Relaxed structures from a DFT study of an N dangling bond (backed by two Ga and one Al) near the interface of Si3N4 on the polar faces of Al0.25Ga0.75N

They can include metastable forms and reference structures, such as a clean host or a free molecule. Learned potentials proposed many of the starting structures, and made any amorphous part.

A periodic cell (Al40Ga110H41N292Si100, charge -1), relaxed in HSE06:
583
Lattice="11.0371 11.4701 0 -11.9201 11.4701 0 -0.3003 -0.2072 23.7841" pbc="T T T"
H -4.18 10.318 0.023
N -1.279 1.222 0.514
N 0.041 6.632 0.53
N -1.723 12.667 0.478
N -0.402 18.099 0.531
N -2.303 4.417 0.682
N 7.519 10.417 0.655
N -2.75 15.867 0.682
N 0.759 3.526 0.838
N 2.121 8.902 0.842
N -0.915 9.682 0.829
N -7.173 11.076 0.771
N 4.279 11.087 0.789
N -4.929 13.448 0.806
N 6.555 13.468 0.822
N -8.087 14.184 0.831
N 3.382 14.194 0.837
N 0.306 14.995 0.837
N -5.832 16.493 0.759
N 5.648 16.5 0.771
N 1.684 20.373 0.847
N -1.342 21.15 0.815
N -3.172 7.375 0.922
N -6.234 8.043 0.918
N 5.244 8.048 0.891
N -3.602 18.827 0.932
N 3.104 5.81 0.967
N -4.007 10.421 1.01
N -10.284 11.892 0.963
N 1.193 11.891 0.969
N 2.658 17.281 0.97
Ga -3.176 13.967 1.244
Ga 8.304 13.977 1.239
Ga -1.336 7.857 1.331
Al -2.226 10.97 1.321
Al 9.233 10.959 1.26
Ga 6.151 11.705 1.287
Ga -1.781 19.328 1.323
Al 0.407 1.685 1.368
Ga -0.523 4.873 1.39
Ga -3.645 5.574 1.442
Al 4.773 6.278 1.44
Ga 1.789 7.053 1.368
Ga 7.014 8.69 1.424
Al 0.841 10.192 1.423
Ga -5.383 11.743 1.423
Ga -8.556 12.366 1.435
Ga 2.923 12.373 1.443
Al -0.038 13.152 1.357
Ga -6.232 14.664 1.393
Ga 5.24 14.658 1.397
Ga -0.974 16.344 1.391
Ga -4.088 17.048 1.436
Ga 1.342 18.524 1.371
Al 0.398 21.664 1.422
Ga 2.582 4.097 1.454
Ga -4.49 8.631 1.546
Ga -7.577 9.329 1.496
Ga 3.905 9.331 1.487
Ga 2.132 15.569 1.457
Al 4.323 17.738 1.456
N -2.251 10.937 3.239
N 9.218 10.933 3.19
N 0.361 1.759 3.279
N -2.682 2.522 3.251
N -0.513 4.849 3.306
N -1.376 7.842 3.293
N 0.861 10.076 3.331
N 6.103 11.656 3.284
N -0.085 13.229 3.276
N -3.128 13.985 3.256
N -0.958 16.319 3.306
N -1.811 19.315 3.288
N 0.421 21.549 3.33
N 2.578 4.056 3.404
N -3.652 5.549 3.368
N -6.651 6.33 3.377
N 4.832 6.332 3.364
N 1.733 7.114 3.368
N 6.952 8.636 3.368
N -7.581 9.322 3.422
N 3.896 9.321 3.412
N -5.393 11.674 3.373
N -8.424 12.426 3.383
N 3.053 12.431 3.389
N -6.258 14.792 3.355
N 5.216 14.793 3.358
N 2.13 15.528 3.406
N -4.096 17.016 3.364
N 1.29 18.585 3.371
N -4.53 8.614 3.454
Ga -2.275 4.287 3.947
Al 3.047 5.834 3.907
Ga -0.93 9.647 3.93
Ga 7.452 10.434 3.932
Ga -10.231 11.918 3.914
Ga 1.248 11.918 3.913
Ga -1.822 12.714 3.942
Ga 9.651 12.706 3.918
Ga -4.922 13.484 3.924
Ga 6.556 13.465 3.877
Ga -2.719 15.761 3.946
Al 2.599 17.301 3.916
Ga -3.599 18.828 3.933
Ga -1.38 21.121 3.911
Ga 0.804 3.524 3.963
Ga -0.031 6.608 3.989
Ga -3.147 7.341 3.977
Al -6.262 8.078 4.015
Al 5.231 8.089 3.976
Al 2.143 8.855 3.991
Ga -4.024 10.435 3.97
Ga -7.133 11.143 4.035
Ga 4.366 11.146 3.994
Ga -8.015 14.227 3.985
Ga 3.461 14.229 3.987
Ga 0.359 14.994 3.963
Al -5.83 16.528 3.966
Al 5.648 16.523 3.973
Ga -0.477 18.081 3.988
Al 1.696 20.325 3.996
N 3.002 5.845 5.84
N 2.557 17.314 5.847
N -1.381 1.223 5.878
N 0.776 3.545 5.918
N -2.225 4.3 5.899
N -0.03 6.559 5.941
N -3.142 7.36 5.914
N -6.285 8.128 5.895
N 5.203 8.132 5.865
N -9.314 8.852 5.898
N 2.168 8.852 5.893
N -0.942 9.65 5.882
N -4.055 10.454 5.923
N 7.424 10.455 5.894
N -10.224 11.931 5.889
N 1.254 11.93 5.889
N -1.822 12.697 5.896
N -4.931 13.428 5.9
N 6.546 13.42 5.871
N -8.024 14.22 5.929
N 3.453 14.222 5.929
N 0.333 15.015 5.92
N -2.668 15.771 5.899
N -5.813 16.513 5.853
N 5.667 16.512 5.859
N -0.474 18.029 5.94
N -3.589 18.836 5.883
N -1.386 21.124 5.868
N -7.109 11.128 5.986
N 4.378 11.131 5.958
Ga 0.383 1.736 6.546
Ga -2.721 2.492 6.492
Ga 2.572 4.054 6.515
Al -0.495 4.801 6.52
Ga -3.604 5.556 6.495
Ga -6.705 6.317 6.513
Ga 4.778 6.326 6.499
Al 1.726 7.094 6.484
Ga -1.364 7.873 6.532
Ga -4.502 8.643 6.504
Ga 6.979 8.647 6.487
Al -7.584 9.363 6.522
Al 3.904 9.367 6.5
Ga -10.65 10.146 6.539
Ga 0.835 10.145 6.542
Ga -2.266 10.916 6.543
Ga 9.208 10.915 6.528
Al -5.371 11.683 6.53
Al 6.11 11.681 6.512
Ga 3.018 12.43 6.549
Ga -3.158 13.97 6.51
Ga -6.25 14.731 6.528
Ga 5.232 14.721 6.518
Ga 2.128 15.522 6.519
Al -0.938 16.272 6.52
Ga -4.046 17.035 6.482
Al 1.28 18.563 6.488
Ga -1.813 19.345 6.516
Ga -8.467 12.435 6.561
Ga -0.054 13.208 6.554
N -2.723 2.499 8.44
N -0.487 4.79 8.416
N -3.652 5.552 8.431
N 1.728 7.095 8.376
N -4.533 8.625 8.449
N 6.947 8.627 8.435
N -7.556 9.327 8.413
N 3.927 9.329 8.396
N -5.382 11.685 8.435
N 6.098 11.685 8.421
N -0.929 16.26 8.418
N -4.092 17.026 8.422
N 1.284 18.564 8.38
N 0.416 1.699 8.52
N 2.613 4.008 8.478
N -6.653 6.312 8.474
N 4.828 6.318 8.463
N -1.372 7.909 8.474
N -10.634 10.188 8.514
N 0.847 10.188 8.516
N -2.266 10.913 8.495
N 9.21 10.913 8.483
N -8.497 12.47 8.524
N 2.985 12.468 8.516
N -0.024 13.17 8.526
N -3.162 13.972 8.453
N -6.288 14.755 8.488
N 5.192 14.75 8.482
N 2.17 15.477 8.481
N -1.817 19.38 8.462
Ga -2.28 4.306 9.021
Al -5.372 5.029 9.047
Ga -0.036 6.602 9.022
Ga -3.164 7.357 9.014
Al -6.256 8.086 9.028
Al 5.225 8.091 9.019
Ga -2.723 15.783 9.025
Al -5.812 16.506 9.044
Ga -0.483 18.073 9.021
Ga -3.607 18.831 9.009
Ga -1.393 1.233 9.098
Ga 0.845 3.514 9.123
Ga 3.025 5.816 9.084
Ga -9.326 8.855 9.107
Ga 2.159 8.857 9.101
Ga -4.051 10.407 9.085
Ga 7.426 10.408 9.077
Ga -7.168 11.132 9.062
Ga 4.315 11.132 9.055
Ga -1.832 12.706 9.107
Ga -4.939 13.47 9.089
Ga 6.54 13.465 9.083
Al -8.022 14.228 9.098
Al 3.458 14.225 9.096
Ga 0.402 14.986 9.129
Ga 2.579 17.283 9.091
Ga -0.917 9.692 9.189
Al -10.204 11.921 9.16
Al 1.278 11.922 9.159
Ga -1.363 21.161 9.182
N -2.283 4.309 10.946
N -5.351 4.996 10.943
N -0.017 6.64 10.946
N -3.136 7.377 10.923
N -6.268 8.081 10.916
N 5.212 8.085 10.908
N -2.726 15.784 10.95
N -5.792 16.472 10.94
N -0.462 18.111 10.946
N -3.578 18.851 10.918
N -1.412 1.292 11.043
N 2.967 5.842 11.033
N -4.048 10.408 11.049
N 7.429 10.409 11.042
N -7.213 11.044 11.003
N 4.268 11.045 10.998
N -8.017 14.234 10.998
N 3.46 14.234 10.998
N 2.521 17.31 11.039
N 0.821 3.495 11.121
N -9.303 8.804 11.076
N 2.18 8.806 11.071
N -10.234 11.919 11.083
N 1.244 11.919 11.081
N -1.853 12.764 11.05
N -4.882 13.45 11.06
N 6.596 13.448 11.056
N 0.377 14.967 11.127
N -0.921 9.752 11.209
N -1.365 21.222 11.205
Ga -0.51 4.863 11.521
Ga -0.954 16.336 11.528
Al 0.353 1.706 11.638
Al -2.693 2.575 11.572
Ga -3.617 5.615 11.578
Ga -6.697 6.266 11.559
Ga 4.784 6.274 11.557
Ga -1.381 7.896 11.601
Ga -4.497 8.591 11.564
Ga 6.982 8.593 11.563
Al -7.554 9.261 11.6
Al 3.928 9.263 11.599
Ga -5.455 11.637 11.592
Ga 6.024 11.635 11.595
Al -0.087 13.176 11.642
Al -3.134 14.05 11.576
Ga -6.251 14.7 11.625
Ga 5.226 14.694 11.629
Ga -4.06 17.092 11.582
Ga -1.825 19.368 11.605
Al 1.67 7.072 11.673
Ga -8.446 12.434 11.699
Ga 3.032 12.433 11.699
Al 1.223 18.54 11.678
Ga 2.605 4.058 11.778
Ga -2.347 11.026 11.754
Ga 9.129 11.025 11.751
Ga 2.162 15.525 11.786
Ga -10.538 10.115 11.865
Ga 0.944 10.115 11.864
H 0.236 1.504 13.216
H -0.2 12.975 13.221
H -8.219 12.587 13.281
H 3.245 12.579 13.28
N -2.535 2.94 13.378
N -0.681 5.195 13.448
N -4.506 8.267 13.45
N 6.976 8.278 13.449
N -5.822 11.497 13.425
N 5.658 11.495 13.43
N -2.978 14.417 13.382
N -3.401 5.761 13.493
N -6.471 6.096 13.457
N 5.012 6.108 13.455
N 1.387 7.158 13.545
N -1.494 7.807 13.493
N -1.127 16.671 13.456
N -3.844 17.241 13.496
N -1.937 19.284 13.497
N -7.427 8.682 13.553
N 4.055 8.689 13.552
N 0.941 18.624 13.55
N 2.951 4.282 13.654
N -6.348 14.61 13.728
N 5.127 14.604 13.736
N 2.502 15.749 13.665
N -9.912 9.828 13.816
N 1.57 9.833 13.813
N -2.899 11.476 13.808
N 8.579 11.468 13.806
H -0.017 4.531 13.872
Si -2.324 4.559 13.925
H -7.221 9.614 13.946
H 4.259 9.621 13.945
H -5.378 14.863 13.941
H 6.097 14.862 13.948
Si -2.77 16.038 13.931
H -0.463 16.007 13.881
Si -3.089 7.403 14.007
Si -5.996 7.608 14.043
Si -3.532 18.885 14.017
Si -0.219 6.838 14.113
Si 5.488 7.618 14.051
Si -0.666 18.313 14.124
Si -7.37 16.126 14.213
Si 4.103 16.117 14.223
H 0.457 2.645 14.305
Si 2.381 8.347 14.317
H 0.01 14.123 14.313
Si 1.934 19.813 14.316
H -2.159 10.986 14.361
H 9.318 10.977 14.358
Si -4.522 11.197 14.491
Si 6.956 11.185 14.499
Si -6.308 12.825 14.457
Si 5.179 12.821 14.469
Si -3.076 13.199 14.568
Si 8.404 13.191 14.564
N 0.559 3.389 15.004
N 0.11 14.865 15.014
Si 2.177 3.908 15.122
Si -10.586 10.595 15.116
Si 0.9 10.608 15.111
Si 1.728 15.382 15.136
N -4.655 12.862 15.151
N 6.83 12.858 15.155
N -10.394 12.268 15.378
N 1.09 12.279 15.383
N -0.803 10.658 15.529
N -1.25 22.115 15.537
N -2.271 4.312 15.591
N -2.72 15.787 15.597
N -3.021 7.852 15.713
N -8.549 14.213 15.698
N 2.924 14.221 15.716
N -3.463 19.33 15.722
N -1.371 1.837 15.759
N -5.797 7.657 15.753
N 5.688 7.662 15.76
N -4.894 10.181 15.786
N 6.586 10.18 15.8
N -7.259 11.945 15.766
N 4.225 11.952 15.778
N -1.816 13.312 15.765
N -0.392 6.787 15.863
N -7.222 16.308 15.942
N -0.84 18.268 15.877
Si -0.856 3.457 16.022
N -8.676 8.047 16.005
N 2.808 8.048 16.005
Si -1.306 14.934 16.031
N 4.251 16.309 15.955
Si -0.096 0.803 16.135
Si -0.534 12.283 16.138
Si -8.897 12.653 16.138
H -2.433 5.102 16.199
Si 2.588 12.657 16.15
H -2.892 16.574 16.206
N 1.944 5.254 16.251
Si -4.45 8.591 16.29
Si 7.033 8.594 16.327
N 1.491 16.73 16.268
Si -1.677 7.582 16.748
Si -7.113 7.932 16.747
N 1.281 10.022 16.744
Si 4.373 7.934 16.756
N -10.205 10.013 16.752
Si -6.213 10.87 16.778
Si 5.276 10.871 16.799
Si -7.387 14.818 16.836
Si -2.128 19.061 16.767
H -5.503 13.53 16.931
H 5.967 13.527 16.943
Si 4.088 14.817 16.855
Si 0.488 5.751 17.004
Si 0.031 17.231 17.022
Si 3.438 5.4 17.057
Si -0.367 10.202 17.149
Si 2.987 16.867 17.066
Si -0.816 21.667 17.162
Si 2.507 9.164 17.448
N -7.244 9.579 17.375
N 4.235 9.583 17.378
N -0.414 4.217 17.463
Si -8.976 9.162 17.452
N -0.863 15.694 17.471
N -6.235 13.832 17.577
N 5.241 13.833 17.594
H -4.671 6.056 17.697
H -5.11 17.506 17.682
N -1.185 8.918 17.784
N -9.332 12.831 17.781
N 2.156 12.835 17.794
N -1.638 20.395 17.813
N -0.14 0.319 17.856
N -2.08 6.432 17.942
N -0.589 11.787 17.858
N 4.046 6.705 17.954
N -4.406 8.773 18.005
N 7.083 8.756 18.036
N -5.088 11.594 18.034
N -2.527 17.914 17.964
N 3.604 18.18 17.955
N 3.497 4.007 18.052
N 6.396 11.587 18.057
N 3.049 15.481 18.07
H -9.895 12.099 18.184
H 1.621 12.089 18.211
N 0.599 6.747 18.435
H 8.321 13.612 18.458
N 0.136 18.233 18.455
H -3.199 13.625 18.584
Si -3.551 5.998 18.652
Si -4.118 10.366 18.732
Si -4.007 17.47 18.655
Si 7.311 10.339 18.824
Si -9.236 14.203 18.792
Si 2.23 14.205 18.811
Si -1.423 3.898 18.903
Si -1.868 15.373 18.909
N -1.834 2.217 18.954
Si 5.466 12.748 19.032
Si -6.031 12.757 19.014
N -2.267 13.687 18.979
N -3.126 4.439 19.204
Si -0.911 6.514 19.228
N 2.095 8.847 19.174
N -9.376 8.851 19.189
N -3.572 15.899 19.192
Si -1.107 0.702 19.267
N -2.507 10.677 19.348
Si -1.558 12.159 19.275
Si -1.379 18.012 19.263
N 8.959 10.704 19.369
Si -1.373 9.3 19.485
Si -1.848 20.784 19.514
Si -4.983 8.129 19.569
Si 6.487 8.136 19.634
Si 4.277 6.287 19.684
Si 3.822 17.753 19.677
N 1.325 3.043 19.823
Si 1.604 7.268 19.781
N -6.944 11.396 19.814
N 4.552 11.429 19.85
N 0.844 14.507 19.823
Si 1.147 18.741 19.79
N -0.545 4.978 19.93
N -0.998 16.462 19.936
N -8.081 13.748 19.957
N 3.352 13.776 20.012
N -6.502 16.361 20.025
N 4.972 16.386 20.038
N 2.555 5.858 20.12
N -3.986 6.867 20.1
N -6.59 7.931 20.121
N 2.11 17.34 20.125
N -4.446 18.298 20.112
N -1.587 7.776 20.166
N 4.875 7.893 20.158
N 6.613 9.727 20.244
N -4.841 9.755 20.171
N -5.514 13.949 20.228
N 5.95 13.971 20.227
N -2.078 19.27 20.216
Si -4.378 4.063 20.301
N 1.689 11.797 20.346
Si -4.821 15.532 20.292
N -0.029 9.891 20.432
Si -9.774 10.069 20.427
Si 1.722 10.067 20.418
N -9.784 11.795 20.355
N -0.481 21.371 20.448
Si 1.135 4.667 20.465
Si 0.671 16.132 20.468
Si -7.02 14.827 20.613
Si 4.449 14.842 20.622
Si -6.701 9.739 20.653
Si 4.875 9.765 20.705
Si -8.151 12.195 20.653
Si 3.323 12.2 20.674
Si 1.127 1.613 20.895
H -0.385 10.703 20.948
Si 0.683 13.073 20.904
N -0.484 0.975 20.974
N -0.935 12.402 20.999
H -0.831 22.197 20.951
H 8.302 11.287 21.088
Si -2.789 7.372 21.319
H 0.15 8.224 21.344
H -0.316 19.689 21.349
N 0.692 7.361 21.393
Si -3.29 18.806 21.364
N 0.232 18.831 21.395
N -8.346 9.89 21.522
N 3.12 9.906 21.512
Si -4.22 10.087 21.77
N -4.131 4.336 22.038
N -3.547 11.739 22.025
N -4.578 15.783 22.036
N 8.193 11.488 22.084
N 0.773 4.827 22.18
N -1.934 6.027 22.21
N -3.283 8.738 22.178
N 0.329 16.296 22.183
N -2.376 17.462 22.212
N 8.049 8.545 22.346
N -5.952 10.144 22.256
H -4.352 12.293 22.329
N -7.857 12.408 22.331
N -7.417 15.105 22.266
N 4.066 15.116 22.28
Si -1.655 1.218 22.444
N 1.667 2.298 22.392
N -1.366 3.024 22.405
H -6.018 6.14 22.404
H 5.452 6.131 22.385
N 5.455 10.102 22.356
N 3.593 12.407 22.354
Si -2.108 12.717 22.377
N 1.215 13.768 22.396
N -1.816 14.492 22.387
Si -0.169 6.237 22.486
Si -0.624 17.698 22.49
Si 7.212 10.021 22.587
Si -2.519 4.397 22.691
Si -2.968 15.859 22.691
Si -7.431 10.826 22.804
Si 3.984 10.813 22.825
Si -6.161 16.216 22.786
Si 5.322 16.219 22.799
Si 0.365 3.348 22.895
Si -8.504 13.88 22.894
Si 2.971 13.886 22.899
Si -0.08 14.817 22.895
H 1.888 8.685 23.606
H -1.262 9.459 23.591
H 1.452 20.156 23.611
H -1.666 20.919 23.577
H -3.526 7.33 23.696
H -6.503 7.885 23.683
H 4.937 7.896 23.654
H -3.939 18.833 23.697
